Relaxed structures from a DFT study of Al(C2H5)Cl adsorbed on Al/Co-terminated CoAl(110)

They can include metastable forms and reference structures, such as a clean host or a free molecule. Learned potentials proposed many of the starting structures, and made any amorphous part.

A slab (Al33C2ClCo32H5), relaxed in rev-vdW-DF2 with the first 32 atoms held:
73
Lattice="9.8332 0 0 -3.2777 9.2708 0 0 0 25" pbc="T T F"
Al 0 0 6
Co 2.458 0 6
Al 4.917 0 6
Co 7.375 0 6
Co -0.819 2.318 6
Al 1.639 2.318 6
Co 4.097 2.318 6
Al 6.555 2.318 6
Al -1.639 4.635 6
Co 0.819 4.635 6
Al 3.278 4.635 6
Co 5.736 4.635 6
Co -2.458 6.953 6
Al 0 6.953 6
Co 2.458 6.953 6
Al 4.917 6.953 6
Co 0.819 1.159 8.007
Al 3.278 1.159 8.007
Co 5.736 1.159 8.007
Al 8.194 1.159 8.007
Al 0 3.477 8.007
Co 2.458 3.477 8.007
Al 4.917 3.477 8.007
Co 7.375 3.477 8.007
Co -0.819 5.794 8.007
Al 1.639 5.794 8.007
Co 4.097 5.794 8.007
Al 6.555 5.794 8.007
Al -1.639 8.112 8.007
Co 0.819 8.112 8.007
Al 3.278 8.112 8.007
Co 5.736 8.112 8.007
Co 7.369 0.005 9.992
Al 9.828 0.002 10.015
Co -0.819 2.318 9.998
Al 1.64 2.32 10.011
Co 4.104 2.314 9.991
Al 6.559 2.322 10.017
Co 0.81 4.637 9.99
Al 3.281 4.632 10.015
Co 5.736 4.636 9.999
Al 8.187 4.625 10.013
Co -2.454 6.945 9.99
Al 0.007 6.964 10.041
Co 2.446 6.964 10.012
Al 4.918 6.955 10.012
Co -0.806 9.263 10.012
Al 1.638 9.269 10.047
Co 0.827 1.168 11.934
Co 5.756 1.185 11.942
Co 2.465 3.46 11.934
Co 7.375 3.475 11.949
Co 4.108 5.803 11.936
Co 5.722 8.112 11.934
Co -0.818 5.793 11.962
Al 3.274 1.179 12.101
Al 8.211 1.162 12.142
Al 0.006 3.488 12.144
Al 4.916 3.492 12.142
Al 1.659 5.744 12.068
Al 6.568 5.803 12.149
Al -1.689 8.109 12.072
Co 0.825 8.112 12.087
Al 3.301 8.114 12.105
Al -0.444 6.255 14.142
Cl 0.777 8.156 14.493
H 7.506 3.998 15.201
H -0.702 3.339 15.424
C -1.431 4.054 15.841
C -0.857 5.473 15.904
H -1.564 6.163 16.4
H 0.067 5.505 16.508
H 8.116 3.683 16.838

A slab (Al33C2ClCo32H5), relaxed in rev-vdW-DF2 with the first 32 atoms held:
73
Lattice="9.8332 0 0 -3.2777 9.2708 0 0 0 25" pbc="T T F"
Al 0 0 6
Co 2.458 0 6
Al 4.917 0 6
Co 7.375 0 6
Co -0.819 2.318 6
Al 1.639 2.318 6
Co 4.097 2.318 6
Al 6.555 2.318 6
Al -1.639 4.635 6
Co 0.819 4.635 6
Al 3.278 4.635 6
Co 5.736 4.635 6
Co -2.458 6.953 6
Al 0 6.953 6
Co 2.458 6.953 6
Al 4.917 6.953 6
Co 0.819 1.159 8.007
Al 3.278 1.159 8.007
Co 5.736 1.159 8.007
Al 8.194 1.159 8.007
Al 0 3.477 8.007
Co 2.458 3.477 8.007
Al 4.917 3.477 8.007
Co 7.375 3.477 8.007
Co -0.819 5.794 8.007
Al 1.639 5.794 8.007
Co 4.097 5.794 8.007
Al 6.555 5.794 8.007
Al -1.639 8.112 8.007
Co 0.819 8.112 8.007
Al 3.278 8.112 8.007
Co 5.736 8.112 8.007
Co 2.451 0.003 9.991
Co 7.374 0 9.998
Co -0.814 2.312 9.992
Al 1.64 2.319 10.048
Co 4.084 2.326 10.012
Al 6.56 2.316 10.015
Co 0.832 4.625 10.012
Al 3.27 4.625 10.04
Co 5.732 4.644 9.99
Al 8.192 4.634 10.012
Co -2.458 6.952 9.999
Al -0.004 6.957 10.015
Co 2.467 6.952 9.99
Al 4.924 6.964 10.013
Al 1.638 9.269 10.011
Al 6.552 9.267 10.017
Co 0.8 1.133 11.942
Co 5.729 1.149 11.935
Co 7.39 3.476 11.934
Co -0.829 5.785 11.935
Co 0.812 8.128 11.934
Co 5.737 8.113 11.949
Co 4.096 5.795 11.961
Al 3.282 1.138 12.102
Al 8.178 1.156 12.142
Al -0.022 3.474 12.105
Co 2.454 3.476 12.087
Al 4.967 3.479 12.072
Al 1.62 5.844 12.069
Al 6.543 5.785 12.148
Al -1.638 8.096 12.142
Al 3.271 8.1 12.144
Al 3.734 5.332 14.143
Cl 2.491 3.446 14.494
H 5.636 7.581 15.169
H 4.02 8.238 15.462
C 4.762 7.516 15.84
C 4.189 6.097 15.902
H 4.909 5.401 16.371
H 3.283 6.06 16.532
H 5.087 7.872 16.831

A slab (Al33C2ClCo32H5), relaxed in rev-vdW-DF2 with the first 32 atoms held:
73
Lattice="9.8332 0 0 -3.2777 9.2708 0 0 0 25" pbc="T T F"
Al 0 0 6
Co 2.458 0 6
Al 4.917 0 6
Co 7.375 0 6
Co -0.819 2.318 6
Al 1.639 2.318 6
Co 4.097 2.318 6
Al 6.555 2.318 6
Al -1.639 4.635 6
Co 0.819 4.635 6
Al 3.278 4.635 6
Co 5.736 4.635 6
Co -2.458 6.953 6
Al 0 6.953 6
Co 2.458 6.953 6
Al 4.917 6.953 6
Co 0.819 1.159 8.007
Al 3.278 1.159 8.007
Co 5.736 1.159 8.007
Al 8.194 1.159 8.007
Al 0 3.477 8.007
Co 2.458 3.477 8.007
Al 4.917 3.477 8.007
Co 7.375 3.477 8.007
Co -0.819 5.794 8.007
Al 1.639 5.794 8.007
Co 4.097 5.794 8.007
Al 6.555 5.794 8.007
Al -1.639 8.112 8.007
Co 0.819 8.112 8.007
Al 3.278 8.112 8.007
Co 5.736 8.112 8.007
Co 7.369 0.006 9.991
Al 9.828 0.002 10.015
Co -0.819 2.318 9.998
Al 1.639 2.32 10.011
Co 4.104 2.315 9.991
Al 6.558 2.322 10.016
Co 0.81 4.637 9.991
Al 3.28 4.632 10.015
Co 5.735 4.636 9.997
Al 8.187 4.625 10.015
Co -2.454 6.945 9.99
Al 0.007 6.964 10.041
Co 2.446 6.963 10.012
Al 4.918 6.954 10.011
Co -0.805 9.263 10.012
Al 1.638 9.27 10.047
Co 0.824 1.173 11.935
Co 5.754 1.188 11.941
Co 2.462 3.463 11.934
Co 7.37 3.473 11.946
Co 4.102 5.805 11.935
Co 5.718 8.112 11.934
Co -0.819 5.798 11.965
Al 3.272 1.182 12.104
Al 8.209 1.164 12.144
Al 4.913 3.494 12.144
Al 1.652 5.746 12.075
Al 6.564 5.802 12.143
Al -1.693 8.115 12.067
Co 0.817 8.119 12.086
Al 3.297 8.116 12.1
Al 0.002 3.492 12.15
Al -0.512 6.309 14.146
Cl 0.88 8.099 14.484
H 6.569 6.632 15.518
H -1.552 4.763 15.863
C -1.25 5.824 15.905
C 7.377 6.712 16.265
H -2.178 7.776 16.328
H -0.464 5.907 16.675
H 6.945 6.43 17.238

A slab (Al33C2ClCo32H5), relaxed in rev-vdW-DF2 with the first 32 atoms held:
73
Lattice="9.8332 0 0 -3.2777 9.2708 0 0 0 25" pbc="T T F"
Al 0 0 6
Co 2.458 0 6
Al 4.917 0 6
Co 7.375 0 6
Co -0.819 2.318 6
Al 1.639 2.318 6
Co 4.097 2.318 6
Al 6.555 2.318 6
Al -1.639 4.635 6
Co 0.819 4.635 6
Al 3.278 4.635 6
Co 5.736 4.635 6
Co -2.458 6.953 6
Al 0 6.953 6
Co 2.458 6.953 6
Al 4.917 6.953 6
Co 0.819 1.159 8.007
Al 3.278 1.159 8.007
Co 5.736 1.159 8.007
Al 8.194 1.159 8.007
Al 0 3.477 8.007
Co 2.458 3.477 8.007
Al 4.917 3.477 8.007
Co 7.375 3.477 8.007
Co -0.819 5.794 8.007
Al 1.639 5.794 8.007
Co 4.097 5.794 8.007
Al 6.555 5.794 8.007
Al -1.639 8.112 8.007
Co 0.819 8.112 8.007
Al 3.278 8.112 8.007
Co 5.736 8.112 8.007
Al 0 0.003 10.012
Al 4.919 0.004 10.017
Co 7.376 0.001 9.999
Al 1.642 2.314 10.015
Co 4.097 2.319 9.998
Al 6.548 2.307 10.013
Co 9.004 2.319 9.99
Al -1.631 4.646 10.04
Co 0.807 4.645 10.012
Al 3.279 4.637 10.011
Co 5.74 4.628 9.99
Co -2.444 6.946 10.012
Al -0.001 6.952 10.048
Co 2.452 6.959 9.991
Al 4.911 6.956 10.015
Co -0.813 9.268 9.992
Co 0.824 1.146 11.934
Co 5.734 1.158 11.949
Co 2.464 3.487 11.934
Co 4.079 5.796 11.934
Co 0.837 8.14 11.942
Co 5.74 8.126 11.936
Co 7.373 3.478 11.961
Al 3.274 1.176 12.141
Al 8.198 1.175 12.149
Al 0.013 3.429 12.072
Al 4.924 3.487 12.143
Co -0.822 5.799 12.087
Al 1.659 5.798 12.101
Al 6.501 5.797 12.068
Al -1.645 8.135 12.105
Al 3.292 8.117 12.142
Al 7.682 3.982 14.142
Cl -0.767 5.766 14.494
H 6.098 1.498 15.163
H 4.986 2.846 15.439
C 5.893 2.354 15.828
C 7.076 3.325 15.899
H 7.95 2.847 16.377
H 6.835 4.203 16.523
H 5.639 1.944 16.819

A slab (Al33C2ClCo32H5), relaxed in rev-vdW-DF2 with the first 32 atoms held:
73
Lattice="9.8332 0 0 -3.2777 9.2708 0 0 0 25" pbc="T T F"
Al 0 0 6
Co 2.458 0 6
Al 4.917 0 6
Co 7.375 0 6
Co -0.819 2.318 6
Al 1.639 2.318 6
Co 4.097 2.318 6
Al 6.555 2.318 6
Al -1.639 4.635 6
Co 0.819 4.635 6
Al 3.278 4.635 6
Co 5.736 4.635 6
Co -2.458 6.953 6
Al 0 6.953 6
Co 2.458 6.953 6
Al 4.917 6.953 6
Co 0.819 1.159 8.007
Al 3.278 1.159 8.007
Co 5.736 1.159 8.007
Al 8.194 1.159 8.007
Al 0 3.477 8.007
Co 2.458 3.477 8.007
Al 4.917 3.477 8.007
Co 7.375 3.477 8.007
Co -0.819 5.794 8.007
Al 1.639 5.794 8.007
Co 4.097 5.794 8.007
Al 6.555 5.794 8.007
Al -1.639 8.112 8.007
Co 0.819 8.112 8.007
Al 3.278 8.112 8.007
Co 5.736 8.112 8.007
Al -0.001 0.001 10.024
Co 2.454 0.006 10.001
Co -0.811 2.319 9.999
Al 1.642 2.32 10.025
Co 4.104 2.323 10.015
Al 6.563 2.313 10.019
Al -1.638 4.64 10.002
Co 0.818 4.635 9.989
Al 3.279 4.635 10.02
Co 5.733 4.627 10.015
Al 4.915 6.949 10.024
Al -0.009 6.96 10.013
Co 2.458 6.956 9.988
Co 7.368 6.956 10
Al 1.635 9.269 10.002
Co 4.099 9.263 9.998
Co 5.735 1.112 11.918
Co 7.42 3.492 11.918
Co -0.845 5.791 11.93
Co 0.814 8.138 11.931
Co 5.727 8.107 11.95
Co 0.82 1.167 11.95
Co 2.479 3.508 11.974
Co 4.075 5.765 11.969
Al 8.192 1.159 12.124
Al 1.597 5.825 12.065
Al -1.64 8.112 12.143
Al 3.267 1.185 12.158
Al 4.976 3.435 12.211
Al 0.038 3.491 12.169
Al 6.53 5.797 12.156
Al 3.277 8.073 12.168
Al 3.248 4.615 14.035
Cl 5.019 3.423 14.813
H 1.332 5.778 15.268
H 3.286 7.403 15.498
C 2.33 5.428 15.585
C 3.129 6.579 16.214
H 2.157 4.625 16.324
H 4.124 6.249 16.551
H 2.61 7.005 17.087
